Relaxed structures from a DFT study of V on Ge's site at the I3 (T2) stacking fault on (0001) in Ge (P63/mmc)

They can include metastable forms and reference structures, such as a clean host or a free molecule. Learned potentials proposed many of the starting structures, and made any amorphous part.

A guest at one site (Ge191V, charge +1, net moment 2 μB), relaxed in r2SCAN:
192
Lattice="11.99 -6.9224 0 0 13.8448 0 0 0 26.365" pbc="T T T"
Ge 9.993 -3.463 0.032
Ge 4.019 -0.014 0.028
Ge 7.993 0 0.028
Ge 11.988 0 0.028
Ge 1.997 3.487 0.028
Ge 5.991 3.459 0.032
Ge 9.99 3.46 0.028
Ge 3.997 6.922 0.028
Ge 7.991 6.922 0.028
Ge 11.965 6.908 0.034
Ge 1.997 10.386 0.032
Ge 5.994 10.382 0.028
Ge 9.997 -3.467 2.502
Ge 4.02 -0.009 2.478
Ge 8.009 -0.001 2.494
Ge 11.983 0.013 2.494
Ge 9.98 3.449 2.495
Ge 2.002 3.487 2.478
Ge 5.986 3.456 2.502
Ge 4.003 6.938 2.495
Ge 7.977 6.919 2.495
Ge 11.971 6.912 2.486
Ge 1.996 10.392 2.502
Ge 6.003 10.372 2.494
Ge 4.02 -2.303 3.316
Ge 8.002 -2.306 3.322
Ge 6.012 1.139 3.316
V 2.006 1.158 3.289
Ge 9.998 1.156 3.328
Ge 0.015 4.633 3.316
Ge 3.992 4.638 3.316
Ge 7.992 4.615 3.322
Ge 11.973 4.616 3.317
Ge 2.003 8.083 3.322
Ge 6 8.081 3.328
Ge 9.984 8.061 3.317
Ge 4.002 -2.293 5.786
Ge 7.998 -2.307 5.79
Ge 5.987 1.146 5.786
Ge 1.993 1.151 5.772
Ge 9.992 1.154 5.792
Ge 0.015 4.613 5.786
Ge 3.986 4.612 5.787
Ge 7.993 4.615 5.79
Ge 11.988 4.627 5.787
Ge 2 8.08 5.79
Ge 5.995 8.077 5.792
Ge 10.001 8.068 5.787
Ge 9.994 -3.466 6.617
Ge 0.009 0.006 6.649
Ge 3.974 0.008 6.645
Ge 7.984 -0.001 6.624
Ge 11.986 -0.006 6.623
Ge 1.994 3.438 6.645
Ge 5.986 3.456 6.617
Ge 9.991 3.461 6.623
Ge 3.991 6.916 6.624
Ge 7.992 6.923 6.623
Ge 1.995 10.389 6.617
Ge 5.987 10.384 6.623
Ge 9.992 -3.464 9.088
Ge 4.003 -0.005 9.106
Ge 7.991 -0.001 9.092
Ge 11.987 -0.001 9.092
Ge 1.996 3.47 9.106
Ge 5.991 3.459 9.088
Ge 9.989 3.46 9.092
Ge 3.994 6.922 9.092
Ge 7.99 6.921 9.092
Ge 11.978 6.916 9.109
Ge 1.996 10.386 9.088
Ge 5.993 10.382 9.092
Ge 9.99 -5.765 9.932
Ge 4 -2.309 9.931
Ge 7.998 -2.307 9.922
Ge 2.001 1.156 9.924
Ge 6.001 1.157 9.932
Ge 9.994 1.156 9.925
Ge 0 4.619 9.931
Ge 4.002 4.619 9.932
Ge 7.994 4.616 9.923
Ge 2.001 8.081 9.922
Ge 5.997 8.078 9.924
Ge 0.002 11.535 9.932
Ge 7.989 -2.31 12.371
Ge 11.982 -2.309 12.376
Ge 1.994 1.152 12.37
Ge 5.993 1.155 12.377
Ge 9.987 1.152 12.372
Ge 3.996 4.613 12.377
Ge 7.989 4.613 12.371
Ge 11.987 4.609 12.377
Ge 1.994 8.074 12.371
Ge 5.99 8.074 12.372
Ge 9.985 8.077 12.377
Ge 3.991 11.532 12.376
Ge 7.991 -4.613 13.208
Ge 1.998 -1.152 13.206
Ge 5.995 -1.153 13.203
Ge 9.99 -1.152 13.207
Ge 0.001 2.308 13.206
Ge 3.996 2.307 13.207
Ge 7.995 2.31 13.207
Ge 1.999 5.769 13.203
Ge 5.997 5.77 13.207
Ge 9.992 5.769 13.203
Ge 0 9.228 13.208
Ge 3.996 9.228 13.207
Ge 7.993 -4.614 15.677
Ge 1.999 -1.153 15.677
Ge 5.996 -1.153 15.673
Ge 9.992 -1.153 15.677
Ge 0.001 2.308 15.677
Ge 3.997 2.308 15.677
Ge 7.994 2.309 15.677
Ge 1.999 5.769 15.673
Ge 5.996 5.77 15.677
Ge 9.992 5.77 15.674
Ge 0.001 9.23 15.677
Ge 3.997 9.23 15.677
Ge 7.989 -2.308 16.507
Ge 11.987 -2.308 16.507
Ge 1.995 1.152 16.509
Ge 5.992 1.152 16.507
Ge 9.988 1.152 16.508
Ge 3.993 4.614 16.507
Ge 7.991 4.614 16.508
Ge 11.986 4.614 16.507
Ge 1.995 8.073 16.507
Ge 5.991 8.075 16.508
Ge 9.988 8.074 16.507
Ge 3.994 11.536 16.507
Ge 9.995 -5.768 18.955
Ge 4 -2.304 18.955
Ge 7.995 -2.305 18.953
Ge 2.001 1.156 18.956
Ge 5.997 1.154 18.955
Ge 9.994 1.156 18.954
Ge 0.004 4.617 18.955
Ge 3.998 4.617 18.955
Ge 7.997 4.617 18.953
Ge 2.001 8.077 18.953
Ge 5.998 8.078 18.954
Ge 0.002 11.54 18.955
Ge 9.99 -3.461 19.781
Ge -0.001 0 19.79
Ge 3.995 0 19.79
Ge 7.993 -0.001 19.785
Ge 11.988 0.001 19.785
Ge 1.997 3.46 19.79
Ge 5.994 3.461 19.782
Ge 9.99 3.46 19.786
Ge 3.995 6.923 19.785
Ge 7.991 6.922 19.786
Ge 1.997 10.383 19.781
Ge 5.994 10.383 19.785
Ge 9.987 -3.461 22.247
Ge 5.996 3.462 22.247
Ge 1.996 10.38 22.247
Ge 0.001 0.001 22.259
Ge 3.992 0.001 22.259
Ge 7.993 -0.001 22.252
Ge 11.988 0.001 22.252
Ge 1.996 3.457 22.259
Ge 9.988 3.46 22.253
Ge 3.995 6.924 22.252
Ge 7.99 6.921 22.253
Ge 5.995 10.382 22.252
Ge 9.992 -5.764 23.086
Ge 3.999 -2.31 23.084
Ge 7.997 -2.305 23.092
Ge 2.002 1.156 23.113
Ge 6.002 1.159 23.085
Ge 9.995 1.156 23.091
Ge -0.001 4.619 23.084
Ge 4.004 4.619 23.085
Ge 7.997 4.617 23.092
Ge 2.002 8.078 23.092
Ge 5.999 8.078 23.091
Ge 0.004 11.536 23.086
Ge 9.993 -5.764 25.549
Ge 4.002 -2.308 25.546
Ge 6.003 1.159 25.547
Ge 0.002 4.62 25.546
Ge 4.005 4.62 25.547
Ge 0.004 11.536 25.549
Ge 8 -2.305 25.559
Ge 2.002 1.156 25.584
Ge 9.996 1.157 25.556
Ge 7.996 4.617 25.559
Ge 2.003 8.082 25.559
Ge 6 8.079 25.556

A guest at one site (Ge191V, charge +1, net moment 2 μB), relaxed in r2SCAN:
192
Lattice="11.99 -6.9224 0 0 13.8448 0 0 0 26.365" pbc="T T T"
Ge 9.971 -3.463 0.015
Ge 4.008 0.017 0.017
Ge 7.991 -0.002 0.027
Ge 11.987 -0.004 0.021
Ge 9.998 3.441 0.016
Ge 2.018 3.463 0.016
Ge 5.999 3.465 0.021
Ge 3.992 6.923 0.027
Ge 7.978 6.94 0.016
Ge 1.986 10.368 0.015
Ge 5.989 10.384 0.021
Ge 5.992 -3.459 2.489
Ge 9.988 -3.474 2.485
Ge 0.007 0.004 2.47
Ge 3.989 0.009 2.486
Ge 7.994 0.001 2.491
Ge 2.002 3.451 2.486
Ge 5.996 3.463 2.489
Ge 10.003 3.466 2.486
Ge -0.001 6.92 2.489
Ge 3.997 6.924 2.491
Ge 8.002 6.932 2.486
Ge 1.985 10.388 2.485
Ge 10.016 -5.775 3.343
Ge 3.995 -2.3 3.316
Ge 8.002 -2.306 3.321
Ge 1.99 1.15 3.346
Ge 5.998 1.156 3.322
Ge 9.998 1.163 3.322
Ge 0.005 4.612 3.316
Ge 3.999 4.617 3.321
Ge 8.004 4.622 3.315
Ge 2.003 8.084 3.321
Ge 6.005 8.079 3.322
Ge 0.006 11.563 3.344
Ge 9.986 -5.762 5.802
Ge 3.997 -2.303 5.785
Ge 7.996 -2.304 5.788
Ge 2.011 1.162 5.805
Ge 5.999 1.157 5.788
Ge 9.995 1.156 5.788
Ge 0.003 4.614 5.785
Ge 4 4.618 5.788
Ge 7.998 4.619 5.785
Ge 2.002 8.078 5.788
Ge 5.998 8.079 5.789
Ge 0.002 11.531 5.802
Ge 9.988 -3.459 6.633
Ge 3.998 -0.002 6.634
Ge 7.991 -0.001 6.626
Ge 11.987 -0.004 6.624
Ge 1.997 3.465 6.634
Ge 5.995 3.462 6.624
Ge 9.986 3.459 6.633
Ge 3.994 6.922 6.626
Ge 7.988 6.921 6.633
Ge 11.987 6.922 6.627
Ge 1.998 10.381 6.633
Ge 5.99 10.385 6.624
Ge 9.99 -3.459 9.098
Ge 3.997 -0.002 9.099
Ge 7.991 0 9.094
Ge 11.988 -0.001 9.093
Ge 1.996 3.464 9.099
Ge 5.993 3.461 9.093
Ge 9.987 3.46 9.099
Ge 3.994 6.922 9.094
Ge 7.989 6.92 9.099
Ge 11.988 6.922 9.093
Ge 1.998 10.383 9.098
Ge 5.992 10.384 9.093
Ge 9.994 -5.767 9.927
Ge 4 -2.306 9.931
Ge 7.994 -2.305 9.927
Ge 2.001 1.156 9.927
Ge 5.998 1.157 9.927
Ge 9.994 1.155 9.927
Ge 0.002 4.619 9.93
Ge 4.001 4.618 9.927
Ge 7.994 4.616 9.931
Ge 2 8.077 9.927
Ge 5.996 8.079 9.927
Ge 0.002 11.54 9.927
Ge 7.988 -2.309 12.374
Ge 11.986 -2.309 12.377
Ge 1.995 1.152 12.373
Ge 5.991 1.153 12.374
Ge 9.988 1.151 12.374
Ge 3.994 4.613 12.374
Ge 7.989 4.613 12.377
Ge 11.986 4.613 12.373
Ge 1.993 8.074 12.374
Ge 5.991 8.076 12.374
Ge 9.987 8.075 12.374
Ge 3.993 11.536 12.377
Ge 7.993 -4.614 13.206
Ge 1.998 -1.153 13.206
Ge 5.995 -1.152 13.205
Ge 9.99 -1.154 13.205
Ge 0 2.308 13.206
Ge 3.996 2.308 13.206
Ge 7.994 2.307 13.205
Ge 1.999 5.769 13.205
Ge 5.995 5.771 13.206
Ge 9.992 5.77 13.206
Ge 0 9.231 13.206
Ge 3.996 9.23 13.205
Ge 7.994 -4.615 15.678
Ge 1.997 -1.153 15.677
Ge 5.995 -1.152 15.675
Ge 9.99 -1.154 15.675
Ge 0 2.306 15.677
Ge 3.996 2.307 15.677
Ge 7.994 2.307 15.675
Ge 1.999 5.768 15.675
Ge 5.995 5.771 15.675
Ge 9.993 5.77 15.677
Ge 0 9.231 15.677
Ge 3.995 9.23 15.675
Ge 7.987 -2.309 16.507
Ge 11.986 -2.309 16.503
Ge 1.994 1.152 16.512
Ge 5.992 1.153 16.507
Ge 9.988 1.15 16.507
Ge 3.994 4.613 16.507
Ge 7.989 4.613 16.504
Ge 11.986 4.613 16.512
Ge 1.994 8.072 16.507
Ge 5.989 8.076 16.507
Ge 9.988 8.074 16.513
Ge 3.993 11.535 16.503
Ge 4.001 -2.307 18.949
Ge 0.002 4.619 18.949
Ge 7.993 4.615 18.949
Ge 9.997 -5.769 18.961
Ge 7.993 -2.305 18.953
Ge 1.997 1.153 18.96
Ge 5.998 1.157 18.954
Ge 9.993 1.153 18.953
Ge 4 4.617 18.954
Ge 2 8.076 18.953
Ge 5.995 8.079 18.953
Ge 0.002 11.543 18.961
Ge 9.989 -3.457 19.78
Ge 3.997 -0.004 19.782
Ge 7.99 -0.001 19.787
Ge 11.987 -0.001 19.788
Ge 1.995 3.464 19.782
Ge 5.992 3.46 19.788
Ge 9.985 3.458 19.781
Ge 3.994 6.921 19.787
Ge 7.987 6.919 19.781
Ge 11.988 6.922 19.81
Ge 2 10.381 19.78
Ge 5.992 10.382 19.788
Ge 9.988 -3.459 22.244
Ge 3.997 -0.003 22.247
Ge 1.995 3.464 22.247
Ge 9.984 3.458 22.245
Ge 7.986 6.919 22.245
Ge 1.998 10.38 22.244
Ge 7.99 -0.001 22.255
Ge 11.986 -0.004 22.257
Ge 5.994 3.461 22.257
Ge 3.994 6.921 22.255
Ge 11.988 6.922 22.283
Ge 5.989 10.383 22.257
Ge 9.971 -5.753 23.092
Ge 3.996 -2.305 23.096
Ge 7.996 -2.304 23.091
Ge 2.025 1.17 23.098
Ge 5.999 1.156 23.092
Ge 9.993 1.156 23.092
Ge 0.002 4.614 23.095
Ge 4 4.618 23.092
Ge 7.998 4.618 23.096
Ge 2.002 8.077 23.091
Ge 5.997 8.077 23.092
Ge 0.002 11.512 23.092
Ge 9.97 -5.757 25.543
Ge 2.022 1.168 25.55
Ge -0.001 11.514 25.542
Ge 3.994 -2.3 25.565
Ge 7.988 -2.293 25.558
Ge 9.988 1.141 25.558
Ge 6.014 1.16 25.559
Ge 0.004 4.609 25.565
Ge 4.011 4.63 25.559
Ge 8.005 4.622 25.565
Ge 2.007 8.066 25.558
Ge 5.982 8.08 25.558
V 11.986 6.921 26.351
